Relaxed structures from a DFT study of Ti on N's site in free-standing monolayer h-BN

They can include metastable forms and reference structures, such as a clean host or a free molecule. Learned potentials proposed many of the starting structures, and made any amorphous part.

A slab (B81N80Ti, charge +1, net moment 2 μB), relaxed in HSE06:
162
Lattice="22.4557 0 0 -11.2278 19.4472 0 0 0 16" pbc="T T F"
N 2.508 5.783 7.042
B 3.758 6.5 7.033
N 1.248 7.927 7.048
N 3.749 7.932 7.006
N 6.244 7.926 7.028
B 7.493 8.644 7.039
B 2.498 8.65 7.015
B 4.998 8.65 7.005
N 2.493 10.087 7.014
N 4.992 10.087 6.992
N 7.489 10.083 7.016
B 3.742 10.807 6.999
B 6.24 10.803 6.995
B 8.737 10.799 7.034
N 3.739 12.246 7.006
N 6.236 12.242 6.988
N 8.734 12.241 7.018
B 2.49 12.966 7.039
B 4.986 12.963 6.997
B 7.483 12.956 6.995
N 4.984 14.404 7.009
N 7.479 14.397 6.992
N 9.978 14.401 7.046
B 3.735 15.125 7.048
B 6.23 15.119 7.005
B 8.723 15.107 7.01
N 8.719 16.549 7.011
N 6.23 16.562 7.036
B 7.472 17.275 7.049
B 2.523 4.36 7.124
N 4.998 5.768 7.074
N 7.492 5.765 7.116
B 1.253 6.494 7.072
B 6.249 6.488 7.069
B 8.742 6.484 7.118
N 8.739 7.923 7.081
N 11.235 7.921 7.147
B -0.002 8.647 7.095
B 9.988 8.641 7.1
N -0.003 10.085 7.088
N 9.985 10.081 7.076
B -1.252 10.806 7.132
B 1.244 10.807 7.05
B 11.232 10.798 7.108
N -1.254 12.246 7.138
N 1.242 12.247 7.061
N 11.229 12.242 7.1
B -0.006 12.967 7.108
B 9.981 12.956 7.051
N -0.008 14.408 7.129
N 2.488 14.407 7.061
B 1.24 15.127 7.109
B 11.223 15.113 7.123
N 1.241 16.568 7.141
N 3.737 16.566 7.087
B 2.488 17.287 7.134
B 4.981 17.284 7.091
B 9.958 17.25 7.064
N 7.474 18.719 7.144
N 9.938 18.692 7.102
B 9.976 0.003 7.232
B 12.472 0.001 7.205
B 14.966 -0.001 7.194
N 9.98 1.443 7.233
N 12.479 1.441 7.227
N 14.98 1.438 7.242
B 8.735 2.165 7.232
B 11.231 2.162 7.226
B 13.729 2.159 7.242
N 3.749 3.614 7.225
N 6.242 3.608 7.207
N 8.737 3.604 7.201
N 11.234 3.601 7.218
N 1.27 3.659 7.192
B 5.005 4.335 7.163
B 7.495 4.328 7.172
B 9.988 4.323 7.193
B 12.483 4.32 7.228
N 0.003 5.767 7.164
N 9.987 5.762 7.161
N 12.484 5.76 7.214
B -1.246 6.485 7.203
B 11.236 6.481 7.173
B 13.731 6.478 7.23
N -3.735 7.91 7.238
N -1.247 7.92 7.16
N 13.73 7.918 7.211
N 16.226 7.915 7.249
B -4.985 8.636 7.236
B -2.495 8.642 7.191
B 12.482 8.639 7.169
B 14.977 8.638 7.223
N -4.989 10.079 7.22
N -2.497 10.082 7.174
N 12.48 10.081 7.153
N 14.974 10.08 7.21
B -6.237 10.801 7.217
B -3.745 10.804 7.199
B 13.726 10.799 7.182
N -6.242 12.245 7.222
N -3.748 12.246 7.202
N 13.722 12.243 7.185
B -4.995 12.967 7.224
B -2.501 12.967 7.179
B 12.475 12.958 7.151
B 14.967 12.964 7.217
N -7.495 14.411 7.246
N -5.001 14.412 7.246
N -2.505 14.41 7.198
N 12.47 14.405 7.176
B -3.751 15.13 7.236
B -1.255 15.129 7.176
B 13.713 15.124 7.242
N -1.257 16.57 7.201
N 11.219 16.565 7.164
B -2.503 17.291 7.241
B -0.007 17.289 7.183
N -0.005 18.73 7.208
N 2.492 18.728 7.178
N 4.987 18.725 7.161
B 6.227 19.443 7.2
B 8.705 19.428 7.22
B 7.48 0.006 7.282
N 7.48 1.447 7.265
N 17.486 1.433 7.286
N 4.98 1.453 7.348
B 6.242 2.172 7.27
B 16.229 2.156 7.279
N 13.733 3.599 7.254
N 16.234 3.594 7.306
B 0.01 4.345 7.259
B 14.981 4.317 7.276
B 17.48 4.312 7.329
N -2.476 5.737 7.285
N 17.48 5.749 7.303
N 14.981 5.756 7.267
B -3.73 6.469 7.276
B 16.228 6.475 7.273
B -6.247 15.13 7.269
N -8.753 16.578 7.314
N -6.256 16.578 7.31
N -3.756 16.574 7.262
B -7.5 17.293 7.342
B -5 17.293 7.3
B 12.453 17.277 7.316
N -5.006 18.737 7.322
N -2.505 18.732 7.255
B 2.482 0.018 7.445
B 4.983 0.012 7.36
N 20.006 1.415 7.417
B 18.735 2.149 7.359
B 3.753 2.188 7.375
N -1.2 3.553 7.417
N 18.739 3.583 7.375
B -2.47 4.295 7.356
N -7.511 18.745 7.393
B 11.105 19.39 7.422
N 2.471 1.471 7.549
N -10.028 18.753 7.472
B -1.19 2.11 7.564
B 1.271 2.32 7.59
Ti 0.638 1.008 9.012

A slab (B81N80Ti, charge +1), relaxed in HSE06:
162
Lattice="22.4557 0 0 -11.2278 19.4472 0 0 0 16" pbc="T T F"
B 9.981 -0.001 6.928
B 12.475 -0.001 6.927
N 9.98 1.44 6.921
N 12.476 1.44 6.92
B 8.736 2.161 6.938
B 11.228 2.161 6.91
B 13.72 2.161 6.938
N 8.733 3.601 6.924
N 11.228 3.6 6.898
N 13.723 3.601 6.925
B 7.49 4.323 6.95
B 9.982 4.322 6.899
B 12.474 4.322 6.9
N 7.486 5.761 6.929
N 9.981 5.761 6.887
N 12.475 5.761 6.889
N 14.97 5.761 6.932
B 8.735 6.482 6.897
B 11.228 6.482 6.88
B 13.721 6.482 6.9
N 6.239 7.922 6.926
N 8.733 7.922 6.888
N 11.228 7.922 6.876
N 13.723 7.922 6.892
N 16.217 7.922 6.932
B 4.993 8.644 6.941
B 7.487 8.642 6.901
B 9.981 8.642 6.881
B 12.475 8.642 6.883
B 14.969 8.642 6.907
B 17.463 8.644 6.947
N -4.991 10.082 6.931
N 4.991 10.082 6.923
N 7.486 10.082 6.9
N 9.981 10.082 6.889
N 12.475 10.082 6.892
N 14.97 10.082 6.907
B -6.239 10.802 6.92
B -3.744 10.803 6.938
B 1.248 10.803 6.95
B 3.744 10.803 6.931
B 6.239 10.802 6.912
B 8.733 10.801 6.902
B 11.228 10.8 6.901
B 13.722 10.801 6.907
N -6.238 12.243 6.931
N -3.743 12.243 6.932
N -1.248 12.242 6.934
N 1.248 12.242 6.931
N 3.743 12.243 6.925
N 6.238 12.243 6.923
N 8.733 12.243 6.927
N 11.228 12.242 6.933
N 13.723 12.243 6.933
B -4.991 12.963 6.938
B -2.495 12.963 6.931
B 0 12.963 6.928
B 2.496 12.963 6.926
B 4.991 12.963 6.93
B 7.485 12.96 6.941
B 14.971 12.96 6.948
N -2.496 14.404 6.933
N 0 14.404 6.923
N 2.496 14.404 6.928
N 4.992 14.405 6.949
B -1.248 15.124 6.927
B 1.248 15.124 6.924
B 3.743 15.124 6.945
N -1.248 16.566 6.929
N 1.249 16.566 6.927
B -2.495 17.285 6.947
B 0 17.285 6.924
B 2.495 17.285 6.944
N -2.497 18.727 6.95
N 0 18.726 6.922
N 2.497 18.727 6.947
B 7.488 0 6.986
B 14.968 0 6.984
N 7.486 1.44 6.981
N 14.97 1.44 6.98
B 6.246 2.163 7.031
B 16.209 2.163 7.03
N 6.24 3.601 7.01
N 16.216 3.601 7.012
B 14.966 4.323 6.952
N 4.992 5.762 7.011
N 17.463 5.762 7.015
B 3.75 6.487 7.032
B 6.242 6.484 6.951
B 16.213 6.484 6.955
B 18.706 6.487 7.036
N -3.744 7.922 6.988
N -1.248 7.918 7.039
N 1.248 7.918 7.036
N 3.744 7.921 6.983
B -2.497 8.643 6.993
B 0 8.643 7.015
B 2.497 8.643 6.988
N -2.495 10.081 6.958
N 0 10.08 6.97
N 2.495 10.081 6.953
B -1.248 10.803 6.953
B 9.98 12.958 6.954
B 12.475 12.958 6.957
N -7.486 14.403 6.989
N -4.992 14.405 6.957
N 7.486 14.403 6.982
N 9.981 14.402 7.015
N 12.475 14.402 7.017
B -6.237 15.122 6.993
B -3.743 15.124 6.951
B 6.238 15.122 6.986
B 8.732 15.115 7.034
B 13.724 15.115 7.039
N -6.241 16.566 7.039
N -3.745 16.566 6.968
N 3.745 16.566 6.962
N 6.241 16.566 7.033
B -4.989 17.284 7.014
B 4.989 17.284 7.009
N -4.993 18.727 7.036
N 4.993 18.727 7.032
B 4.997 0 7.115
B 17.459 0 7.112
N 4.995 1.441 7.117
N 17.461 1.441 7.115
B 5 4.326 7.058
B 17.455 4.326 7.06
N -2.499 5.764 7.119
N 2.499 5.764 7.116
B -1.252 6.486 7.115
B 1.252 6.486 7.114
B 11.228 15.113 7.064
N -8.732 16.56 7.124
N 8.732 16.56 7.119
B -7.483 17.279 7.119
B 7.483 17.279 7.114
B 3.766 2.167 7.217
B 18.69 2.167 7.216
N 3.749 3.603 7.172
N 18.707 3.603 7.173
B 2.513 4.336 7.216
B 19.942 4.336 7.217
N 0 5.758 7.191
N 11.228 16.558 7.177
B 9.976 17.262 7.22
B 12.48 17.262 7.222
N -7.487 18.727 7.195
N 7.488 18.727 7.191
B 0 4.338 7.344
B -8.716 19.437 7.349
B 8.716 19.436 7.346
N 2.514 1.443 7.405
N 19.942 1.443 7.402
N -1.26 3.613 7.401
N 1.26 3.613 7.402
N -9.975 18.708 7.407
N 9.975 18.708 7.404
B 1.316 2.199 7.61
B 21.14 2.198 7.607
B 11.228 19.369 7.609
Ti -0.002 1.441 9.124

A slab (B81N80Ti, charge +1, net moment 4 μB), relaxed in HSE06:
162
Lattice="22.4557 0 0 -11.2278 19.4472 0 0 0 16" pbc="T T F"
B 9.981 0.001 6.845
B 12.475 0.001 6.839
N 9.979 1.441 6.836
N 12.476 1.441 6.831
B 11.228 2.162 6.829
B 13.721 2.163 6.843
N 11.227 3.602 6.828
N 13.723 3.602 6.843
B 9.98 4.323 6.837
B 12.474 4.323 6.835
N 9.979 5.762 6.842
N 12.475 5.763 6.842
B 11.227 6.483 6.845
N 0.001 18.728 6.841
B 7.488 0.001 6.885
B 14.969 0.001 6.873
N 7.483 1.441 6.88
N 14.973 1.442 6.867
B 6.241 2.163 6.919
B 8.734 2.162 6.853
B 16.214 2.164 6.904
N 6.235 3.601 6.919
N 8.731 3.602 6.851
N 16.219 3.602 6.902
B 7.487 4.323 6.879
B 14.967 4.324 6.869
B 17.458 4.326 6.948
N 7.484 5.762 6.878
N 14.97 5.762 6.873
N 17.465 5.761 6.935
B 6.24 6.483 6.906
B 8.734 6.483 6.859
B 13.721 6.484 6.86
B 16.214 6.485 6.901
N -3.743 7.921 6.946
N 3.742 7.919 6.948
N 6.237 7.921 6.896
N 8.732 7.923 6.864
N 11.227 7.923 6.858
N 13.722 7.923 6.871
N 16.217 7.923 6.902
B -4.993 8.644 6.92
B 4.992 8.643 6.913
B 7.486 8.643 6.879
B 9.98 8.643 6.866
B 12.474 8.643 6.87
B 14.968 8.644 6.889
N -4.991 10.083 6.917
N -2.495 10.081 6.936
N 0 10.08 6.944
N 2.496 10.081 6.928
N 4.991 10.082 6.901
N 7.486 10.084 6.884
N 9.98 10.084 6.882
N 12.475 10.084 6.889
N 14.97 10.084 6.9
B -6.239 10.804 6.91
B -3.744 10.803 6.921
B -1.248 10.803 6.93
B 1.248 10.803 6.925
B 3.744 10.803 6.906
B 6.239 10.803 6.892
B 8.733 10.803 6.89
B 11.228 10.803 6.896
B 13.722 10.803 6.902
N -6.239 12.245 6.917
N -3.743 12.243 6.914
N -1.247 12.243 6.912
N 1.248 12.243 6.904
N 3.744 12.244 6.895
N 6.24 12.245 6.897
N 8.734 12.246 6.911
N 11.228 12.246 6.924
N 13.722 12.245 6.922
B -7.486 12.963 6.927
B -4.99 12.963 6.915
B -2.495 12.964 6.907
B 0.001 12.964 6.9
B 2.496 12.964 6.892
B 4.991 12.964 6.895
B 7.486 12.964 6.913
B 9.981 12.962 6.935
B 12.475 12.962 6.939
N -7.487 14.407 6.945
N -4.991 14.405 6.916
N -2.495 14.405 6.896
N 0.001 14.405 6.883
N 2.497 14.405 6.881
N 4.993 14.406 6.898
N 7.489 14.408 6.936
B -6.237 15.123 6.934
B -3.742 15.124 6.902
B -1.247 15.125 6.882
B 1.248 15.125 6.874
B 3.744 15.125 6.885
B 6.239 15.124 6.924
N -6.24 16.567 6.945
N -3.744 16.567 6.896
N -1.248 16.566 6.868
N 1.249 16.567 6.86
N 3.746 16.568 6.881
N 6.242 16.569 6.942
B -4.988 17.285 6.918
B -2.494 17.286 6.874
B 0.001 17.287 6.854
B 2.496 17.287 6.862
B 4.99 17.286 6.91
N -4.992 18.728 6.918
N -2.496 18.728 6.864
N 2.498 18.728 6.852
N 4.994 18.729 6.91
B 4.997 0 6.965
B 17.461 0.001 6.963
N 4.986 1.441 6.97
N 17.469 1.442 6.959
B 3.753 2.164 7.05
B 18.7 2.167 7.034
N 18.714 3.601 7.02
B 4.995 4.324 6.971
N -2.495 5.759 7.019
N 2.493 5.755 7.045
N 4.989 5.76 6.952
B -1.251 6.486 7.03
B 1.25 6.485 7.043
B 3.746 6.482 6.979
B 18.708 6.485 6.963
N -1.248 7.918 6.988
N 1.248 7.918 6.993
B -2.497 8.644 6.956
B 0 8.643 6.976
B 2.497 8.643 6.956
N 9.982 14.408 6.977
N 12.474 14.407 6.976
B 8.734 15.123 6.979
B 11.228 15.12 7.009
B 13.723 15.122 6.976
N -8.735 16.57 7.014
N 8.738 16.572 7.031
B -7.482 17.281 6.99
B 7.484 17.283 7.002
N -7.486 18.727 7.016
N 7.489 18.73 7.032
N 3.74 3.598 7.053
B 2.504 4.324 7.106
B 19.948 4.329 7.067
N 0 5.756 7.085
N 11.228 16.571 7.082
B 9.981 17.279 7.107
B 12.477 17.276 7.084
B -8.716 19.438 7.116
B 8.719 19.442 7.14
N 2.491 1.434 7.156
N 19.962 1.439 7.159
N -1.245 3.597 7.192
N 1.239 3.59 7.234
B -0.002 4.334 7.175
N -9.978 18.737 7.18
N 9.983 18.742 7.223
B 1.298 2.173 7.372
B 21.15 2.189 7.36
B 11.237 19.401 7.378
Ti -0.017 1.457 9.172

A slab (B81N80Ti, net moment 1 μB), relaxed in HSE06:
162
Lattice="22.4557 0 0 -11.2278 19.4472 0 0 0 16" pbc="T T F"
B 9.979 0 6.829
B 12.476 0 6.83
N 9.98 1.44 6.831
N 12.476 1.44 6.831
B 8.731 2.16 6.849
B 11.228 2.16 6.827
B 13.725 2.16 6.849
N 8.732 3.601 6.847
N 11.228 3.601 6.825
N 13.724 3.601 6.845
B 9.98 4.321 6.831
B 12.476 4.321 6.83
N 9.98 5.762 6.827
N 12.476 5.762 6.826
B 8.732 6.482 6.836
B 11.228 6.482 6.822
B 13.724 6.482 6.833
N 8.732 7.923 6.829
N 11.228 7.923 6.821
N 13.723 7.923 6.826
N 16.219 7.922 6.845
B -4.989 8.642 6.849
B 7.485 8.643 6.835
B 9.98 8.643 6.824
B 12.476 8.643 6.822
B 14.971 8.643 6.83
N -4.99 10.083 6.831
N -2.494 10.082 6.843
N 2.495 10.082 6.847
N 4.99 10.083 6.837
N 7.485 10.084 6.83
N 9.98 10.084 6.829
N 12.476 10.084 6.827
N 14.971 10.084 6.825
B -6.237 10.804 6.827
B -3.742 10.803 6.83
B -1.247 10.803 6.838
B 1.247 10.803 6.84
B 3.742 10.803 6.835
B 6.237 10.804 6.833
B 8.733 10.805 6.834
B 11.228 10.805 6.836
B 13.723 10.805 6.83
N -6.238 12.245 6.831
N -3.743 12.244 6.822
N -1.247 12.244 6.821
N 1.248 12.244 6.823
N 3.743 12.244 6.827
N 6.238 12.245 6.836
N 13.723 12.246 6.846
B -7.486 12.966 6.849
B -4.991 12.966 6.829
B -2.495 12.965 6.819
B 0 12.964 6.818
B 2.495 12.965 6.823
B 4.991 12.966 6.835
N -4.991 14.407 6.841
N -2.496 14.406 6.82
N 0 14.405 6.814
N 2.496 14.406 6.823
N 4.992 14.407 6.846
B -3.744 15.126 6.835
B -1.248 15.126 6.817
B 1.248 15.126 6.818
B 3.744 15.126 6.839
N -3.744 16.567 6.848
N -1.248 16.567 6.82
N 1.248 16.567 6.821
B -2.496 17.287 6.835
B 0 17.287 6.819
B 2.496 17.287 6.837
N -2.497 18.727 6.841
N 0 18.727 6.822
N 2.497 18.727 6.842
B 7.483 0 6.875
B 14.973 0 6.875
N 7.483 1.441 6.878
N 14.973 1.441 6.877
B 6.235 2.16 6.928
B 16.221 2.16 6.927
N 6.236 3.601 6.921
N 16.22 3.601 6.918
B 7.483 4.321 6.872
B 14.972 4.321 6.869
N 4.989 5.761 6.923
N 7.484 5.762 6.859
N 14.972 5.762 6.855
N 17.467 5.761 6.918
B -3.741 6.48 6.927
B 3.741 6.48 6.932
B 6.236 6.481 6.875
B 16.22 6.481 6.869
N -3.742 7.921 6.878
N -1.247 7.919 6.914
N 1.247 7.919 6.917
N 3.742 7.921 6.883
N 6.237 7.922 6.851
B -2.494 8.641 6.876
B 0 8.64 6.894
B 2.494 8.641 6.88
B 4.989 8.642 6.855
N 0 10.082 6.852
N 8.733 12.246 6.85
N 11.228 12.246 6.858
B 7.486 12.966 6.854
B 9.981 12.967 6.874
B 12.475 12.967 6.872
N -7.486 14.407 6.878
N 7.486 14.407 6.882
N 9.981 14.407 6.922
N 12.475 14.407 6.92
B -8.734 15.128 6.928
B -6.239 15.128 6.874
B 6.239 15.128 6.879
B 8.734 15.128 6.931
N -6.24 16.569 6.911
N 3.745 16.567 6.852
N 6.24 16.568 6.916
B -4.992 17.288 6.89
B 4.993 17.288 6.893
N -4.993 18.728 6.912
N 4.994 18.728 6.914
B 4.987 0.001 6.991
B 17.469 0.001 6.993
N 4.989 1.441 6.999
N 17.467 1.441 6.998
B 4.988 4.32 6.971
B 17.468 4.32 6.967
N -2.495 5.761 6.999
N 2.495 5.761 7.003
B -1.246 6.479 6.993
B 1.247 6.479 6.996
B 11.228 15.128 6.97
N -8.734 16.567 6.999
N 8.734 16.567 7.002
B -7.488 17.289 6.991
B 7.488 17.289 6.995
B 3.744 2.16 7.118
B 18.712 2.16 7.116
N 3.745 3.602 7.082
N 18.711 3.602 7.078
B -2.495 4.323 7.117
B 2.495 4.323 7.12
N 0 5.758 7.069
N 11.228 16.564 7.08
B -9.979 17.286 7.117
B 9.979 17.286 7.119
N -7.489 18.729 7.066
N 7.489 18.729 7.068
B 2.498 -0.001 7.246
B 19.958 -0.001 7.247
B 0 4.324 7.248
N 2.508 1.443 7.316
N 19.948 1.443 7.315
N -1.256 3.611 7.315
N 1.256 3.611 7.318
N -9.976 18.715 7.314
N 9.976 18.715 7.316
B 21.151 2.193 7.648
B 11.228 19.383 7.646
B 1.304 2.193 7.651
Ti -0.002 1.438 9.186

A slab (B81N80Ti, net moment 3 μB), relaxed in HSE06:
162
Lattice="22.4557 0 0 -11.2278 19.4472 0 0 0 16" pbc="T T F"
Ti 0.035 1.535 6.767
B 11.211 19.287 8.153
B -1.151 2.212 8.634
B 1.158 2.228 8.649
N -9.989 18.674 8.577
N 9.981 18.67 8.622
B -8.781 19.434 8.723
N 2.405 1.447 8.765
N 20.053 1.441 8.77
B 9.981 17.254 8.846
B 12.471 17.257 8.812
B 8.775 19.429 8.756
B 4.957 0 8.936
N 4.944 1.443 8.939
N 17.513 1.442 8.939
B 3.68 2.156 8.907
B 18.778 2.154 8.891
N -1.227 3.632 8.881
N 1.233 3.636 8.938
N 18.741 3.598 8.948
N 11.227 16.532 8.868
B -7.502 17.286 8.944
N -7.519 18.731 8.874
N 7.515 18.728 8.914
B 7.466 0.001 9.015
B 9.974 0.002 9.046
B 14.988 0.001 9.027
B 17.496 0 8.959
N 7.461 1.442 9.011
N 9.973 1.441 9.039
N 12.483 1.441 9.039
N 14.994 1.441 9.011
B 6.204 2.157 8.996
B 8.718 2.157 9.035
B 11.228 2.157 9.045
B 13.738 2.157 9.031
B 16.252 2.156 8.986
N 3.717 3.599 8.995
N 6.219 3.597 9.036
N 13.733 3.597 9.044
N 16.238 3.597 9.009
B -2.482 4.335 8.979
B 2.485 4.337 9.037
B 14.984 4.315 9.046
B 17.486 4.315 9.012
B 0.001 4.369 8.983
B 11.227 15.105 9.008
B 13.72 15.114 9.04
N 8.735 16.549 8.998
N -8.737 16.55 8.952
N -6.25 16.569 9.019
B -5.005 17.291 9.026
B 7.5 17.284 8.989
N -5.014 18.732 8.993
N -2.507 18.732 9.043
N 5.012 18.732 9.018
B 12.481 0.002 9.05
N 8.723 3.597 9.056
N 11.228 3.597 9.059
B 4.971 4.316 9.054
B 7.472 4.315 9.07
B 9.976 4.314 9.074
B 12.48 4.314 9.066
N -2.489 5.772 9.085
N 0 5.792 9.114
N 2.49 5.774 9.139
N 4.98 5.758 9.124
N 7.477 5.755 9.113
N 9.978 5.754 9.105
N 12.479 5.754 9.095
N 14.979 5.755 9.083
N 17.477 5.757 9.074
B -3.738 6.487 9.11
B -1.25 6.503 9.134
B 6.23 6.477 9.142
B 8.728 6.474 9.127
B 11.228 6.473 9.116
B 13.728 6.474 9.106
B 16.226 6.476 9.101
N 11.228 7.913 9.144
N 13.726 7.914 9.137
N 16.223 7.917 9.141
B 12.477 8.633 9.149
B 14.973 8.636 9.149
N 11.228 12.232 9.144
N 13.724 12.235 9.145
B 9.98 12.952 9.136
B 12.475 12.952 9.12
B 14.969 12.96 9.134
N -7.487 14.399 9.092
N -4.995 14.41 9.12
N -2.499 14.414 9.146
N 7.486 14.398 9.132
N 9.98 14.389 9.081
N 12.476 14.389 9.061
B -6.245 15.128 9.078
B -3.749 15.133 9.113
B -1.25 15.134 9.137
B 1.249 15.134 9.147
B 3.748 15.132 9.142
B 6.244 15.127 9.119
B 8.734 15.113 9.075
N -3.753 16.573 9.071
N -1.252 16.574 9.1
N 1.25 16.574 9.109
N 3.751 16.573 9.099
N 6.248 16.568 9.063
B -2.503 17.292 9.071
B -0.001 17.292 9.09
B 2.502 17.292 9.087
B 5.003 17.291 9.059
N -0.001 18.732 9.061
N 2.506 18.732 9.054
B 1.249 6.503 9.162
B 3.739 6.488 9.161
N -3.74 7.927 9.161
N -1.249 7.939 9.191
N 1.248 7.939 9.214
N 3.741 7.928 9.206
N 6.234 7.918 9.181
N 8.73 7.914 9.159
B -4.989 8.644 9.163
B 4.989 8.645 9.204
B 7.483 8.636 9.181
B 9.979 8.633 9.161
B -2.497 8.655 9.189
B 0 8.658 9.215
B 2.497 8.655 9.222
N -4.99 10.085 9.18
N -2.497 10.094 9.206
N -0.001 10.097 9.228
N 2.496 10.094 9.233
N 4.989 10.085 9.218
N 7.483 10.077 9.195
N 9.98 10.073 9.173
N 12.477 10.073 9.161
N 14.972 10.077 9.164
B -6.238 10.802 9.17
B -3.745 10.811 9.191
B -1.249 10.816 9.215
B 1.248 10.816 9.228
B 3.744 10.811 9.224
B 6.238 10.802 9.205
B 8.732 10.795 9.182
B 11.228 10.793 9.162
B 13.724 10.795 9.159
N -6.238 12.243 9.159
N 6.238 12.242 9.195
N 8.732 12.235 9.17
N -3.745 12.251 9.18
N -1.249 12.255 9.201
N 1.248 12.255 9.213
N 3.744 12.251 9.21
B -4.994 12.969 9.155
B -2.498 12.974 9.177
B -0.001 12.976 9.194
B 2.497 12.974 9.199
B 4.993 12.969 9.19
B 7.486 12.959 9.169
N -0.001 14.415 9.163
N 2.498 14.414 9.167
N 4.994 14.41 9.156

A slab (B81N80Ti, charge -1), relaxed in r2SCAN+rVV10:
162
Lattice="22.4948 0 0 -11.2474 19.4811 0 0 0 16" pbc="T T F"
B 7.492 -0.001 6.83
B 9.996 -0.001 6.781
B 12.5 -0.001 6.772
B 15.004 0 6.806
N 7.495 1.442 6.836
N 9.997 1.442 6.787
N 12.499 1.443 6.783
N 15.001 1.443 6.825
B 8.742 2.162 6.811
B 11.248 2.163 6.788
B 13.753 2.163 6.81
N 8.746 3.606 6.815
N 11.248 3.607 6.798
N 13.75 3.606 6.825
B 7.49 4.325 6.844
B 9.995 4.327 6.806
B 12.5 4.327 6.814
N 7.496 5.77 6.832
N 9.997 5.771 6.811
N 12.498 5.771 6.824
B 6.241 6.489 6.843
B 8.744 6.491 6.816
B 11.247 6.492 6.818
B 13.751 6.491 6.844
N 3.746 7.934 6.837
N 6.246 7.935 6.813
N 8.747 7.936 6.81
N 11.247 7.936 6.823
N 13.748 7.936 6.845
B 2.496 8.653 6.834
B 4.994 8.654 6.81
B 7.495 8.657 6.805
B 9.997 8.659 6.817
B 12.498 8.659 6.836
N -2.498 10.101 6.841
N 0 10.101 6.822
N 2.499 10.1 6.797
N 4.998 10.1 6.785
N 7.498 10.102 6.796
N 9.998 10.102 6.822
N 12.498 10.102 6.843
B -6.247 10.824 6.849
B -3.747 10.822 6.838
B -1.249 10.821 6.821
B 1.249 10.821 6.798
B 3.748 10.821 6.781
B 6.247 10.824 6.786
B 8.747 10.826 6.812
B 11.247 10.827 6.841
N -6.248 12.267 6.845
N -3.748 12.266 6.824
N -1.249 12.266 6.802
N 1.25 12.266 6.778
N 3.749 12.266 6.766
N 6.249 12.267 6.781
N 8.748 12.268 6.822
B -4.999 12.99 6.833
B -2.499 12.988 6.808
B 0 12.987 6.783
B 2.5 12.988 6.766
B 5 12.99 6.77
B 7.5 12.993 6.806
N -4.999 14.432 6.831
N -2.499 14.431 6.798
N 0.001 14.431 6.772
N 2.5 14.431 6.757
N 5 14.432 6.77
N 7.5 14.434 6.822
B -3.75 15.154 6.814
B -1.25 15.152 6.781
B 1.251 15.153 6.761
B 3.752 15.154 6.763
B 6.252 15.158 6.803
N -3.749 16.595 6.814
N -1.25 16.595 6.775
N 1.251 16.595 6.757
N 3.751 16.596 6.768
N 6.251 16.598 6.826
B -2.502 17.317 6.794
B 0.001 17.317 6.765
B 2.503 17.317 6.764
B 5.005 17.32 6.805
N -2.501 18.759 6.795
N 0 18.759 6.767
N 2.502 18.76 6.772
N 5.003 18.76 6.828
B 4.989 0 6.944
B 17.508 0.001 6.914
N 17.502 1.442 6.94
B 6.237 2.161 6.892
B 16.259 2.161 6.888
N 6.245 3.606 6.891
N 16.25 3.606 6.906
B 4.986 4.321 6.947
B 15.005 4.325 6.864
N 4.995 5.769 6.891
N 14.999 5.771 6.866
N 17.499 5.77 6.93
B -3.74 6.486 6.933
B 3.74 6.485 6.893
B 16.253 6.489 6.887
N -3.747 7.935 6.888
N -1.248 7.935 6.894
N 1.248 7.935 6.873
N 16.249 7.936 6.869
B -4.994 8.655 6.869
B -2.496 8.654 6.873
B 0 8.654 6.863
B 15 8.657 6.854
N -4.997 10.101 6.85
N 14.998 10.102 6.851
B 13.748 10.826 6.852
N 11.248 12.268 6.862
N 13.747 12.268 6.863
B -7.499 12.993 6.861
B 9.998 12.996 6.859
B 12.497 12.995 6.88
N -7.499 14.434 6.875
N 9.998 14.434 6.9
N 12.497 14.434 6.92
B -8.75 15.163 6.92
B -6.251 15.157 6.86
B 8.752 15.164 6.883
N -6.249 16.597 6.879
N 8.751 16.6 6.935
B -5.003 17.319 6.852
B 7.505 17.325 6.911
N -5.001 18.759 6.865
N 4.994 1.442 6.955
B 17.509 4.322 6.969
N -2.496 5.769 6.985
N 0 5.769 7.022
N 2.496 5.768 6.958
B -1.245 6.485 6.968
B 1.245 6.485 6.952
B 11.248 15.166 6.961
N -8.749 16.6 6.97
B -7.504 17.325 6.953
N -7.501 18.761 7.011
N 7.503 18.762 6.975
B 3.731 2.156 7.088
B 18.765 2.156 7.081
N 3.748 3.607 7.062
N 18.747 3.607 7.073
B -2.483 4.318 7.104
B 2.483 4.317 7.089
N 11.248 16.596 7.063
B -9.999 17.336 7.091
B 10 17.337 7.074
B 2.491 0.005 7.192
B 20.004 0.004 7.169
B 0 4.319 7.201
N 2.504 1.441 7.274
N 19.992 1.44 7.258
N -1.25 3.612 7.28
N 1.251 3.612 7.276
N -9.995 18.757 7.268
N 9.994 18.757 7.253
B 1.283 2.183 7.689
B 21.212 2.18 7.683
B 11.245 19.442 7.677
Ti -0.004 1.436 9.243
